Relaxed crystal structures

CsCuIn2S4 (I-4m2), relaxed in r2SCAN+rVV10:
{"group": "I-4m2", "cell": {"a": 3.942, "c": 25.634}, "sites": [["Cs", "2b", 0, 0, 0.5], ["Cu", "2c", 0, 0.5, 0.25], ["In", "4f", 0, 0.5, 0.6443], ["S", "4e", 0, 0, 0.2966], ["S", "4e", 0, 0, 0.0855]]}

CsIn2AsS2 (P-4m2), relaxed in r2SCAN+rVV10:
{"group": "P-4m2", "cell": {"a": 4.098, "c": 10.369}, "sites": [["Cs", "1a", 0, 0, 0], ["As", "1d", 0, 0, 0.5], ["In", "2g", 0, 0.5, 0.6526], ["S", "2f", 0.5, 0.5, 0.2058]]}

CsCuIn2S4 (P-4m2), relaxed in r2SCAN+rVV10:
{"group": "P-4m2", "cell": {"a": 3.941, "c": 25.642}, "sites": [["In", "1a", 0, 0, 0], ["S", "2g", 0, 0.5, 0.059], ["Cs", "2g", 0, 0.5, 0.8556], ["S", "2g", 0, 0.5, 0.2299], ["In", "2f", 0.5, 0.5, 0.2888], ["S", "2g", 0, 0.5, 0.6522], ["Cu", "2e", 0, 0, 0.3942], ["S", "2g", 0, 0.5, 0.441], ["In", "1c", 0.5, 0.5, 0.5]]}

CsSn2SbS4 (R-3m), relaxed in r2SCAN+rVV10:
{"group": "R-3m", "cell": {"a": 4.057, "c": 45.04}, "sites": [["Cs", "3a", 0, 0, 0], ["Sb", "3b", 0, 0, 0.5], ["Sn", "6c", 0, 0, 0.2453], ["S", "6c", 0, 0, 0.1328], ["S", "6c", 0, 0, 0.3892]]}

CsCd4AsS3 (P3m1), relaxed in r2SCAN+rVV10:
{"group": "P3m1", "cell": {"a": 4.303, "c": 15.309}, "sites": [["Cs", "1a", 0, 0, 0], ["S", "1b", "1/3", "2/3", 0.1608], ["Cd", "1c", "2/3", "1/3", 0.2207], ["As", "1c", "2/3", "1/3", 0.3955], ["Cd", "1b", "1/3", "2/3", 0.3792], ["Cd", "1c", "2/3", "1/3", 0.5702], ["S", "1b", "1/3", "2/3", 0.6185], ["Cd", "1b", "1/3", "2/3", 0.7833], ["S", "1c", "2/3", "1/3", 0.8389]]}

CsCuCd3S4 (P3m1), relaxed in r2SCAN+rVV10:
{"group": "P3m1", "cell": {"a": 4.054, "c": 15.617}, "sites": [["Cs", "1a", 0, 0, 0], ["S", "1b", "1/3", "2/3", 0.1621], ["Cd", "1c", "2/3", "1/3", 0.2272], ["S", "1c", "2/3", "1/3", 0.3902], ["Cu", "1b", "1/3", "2/3", 0.3893], ["Cd", "1c", "2/3", "1/3", 0.5536], ["S", "1b", "1/3", "2/3", 0.613], ["Cd", "1b", "1/3", "2/3", 0.7743], ["S", "1c", "2/3", "1/3", 0.8387]]}

CsCuSnS3 (P2221), relaxed in r2SCAN:
{"group": "P222_1", "cell": {"a": 9.982, "b": 5.528, "c": 5.535}, "sites": [["Cs", "2c", 0, 0.2465, 0.25], ["Cu", "2a", 0.6454, 0, 0], ["Sn", "2b", 0.3564, 0.5, 0], ["S", "2d", 0.5, 0.2254, 0.25], ["S", "4e", 0.7733, 0.2448, 0.7541]]}

Cs2Cu3InS4 (C222), relaxed in r2SCAN+rVV10:
{"group": "C222", "cell": {"a": 14.166, "b": 5.655, "c": 5.655}, "sites": [["In", "2a", 0, 0, 0], ["Cu", "2b", 0, 0.5, 0], ["Cu", "2c", 0.5, 0, 0.5], ["Cu", "2d", 0, 0, 0.5], ["S", "8l", 0.0983, 0.2582, 0.2581], ["Cs", "4k", 0.25, 0.25, 0.7489]]}

CsGa2AsS2 (P-4m2), relaxed in r2SCAN:
{"group": "P-4m2", "cell": {"a": 3.888, "c": 10.05}, "sites": [["Cs", "1a", 0, 0, 0], ["As", "1d", 0, 0, 0.5], ["Ga", "2g", 0, 0.5, 0.6426], ["S", "2f", 0.5, 0.5, 0.2256]]}

CsCuIn2S4 (I-4m2), relaxed in r2SCAN:
{"group": "I-4m2", "cell": {"a": 3.966, "c": 25.798}, "sites": [["Cs", "2b", 0, 0, 0.5], ["Cu", "2c", 0, 0.5, 0.25], ["In", "4f", 0, 0.5, 0.6449], ["S", "4e", 0, 0, 0.2965], ["S", "4e", 0, 0, 0.0865]]}
